Relaxed crystal structures

SiTeS (C2/m), relaxed in r2SCAN:
{"group": "I2/m", "cell": {"a": 9.232, "b": 6.032, "c": 7.204, "beta": 94.64}, "sites": [["Si", "4g", 0, 0.2338, 0], ["S", "4i", 0.1392, 0, 0.1518], ["Te", "4i", 0.8799, 0.5, 0.2083]]}
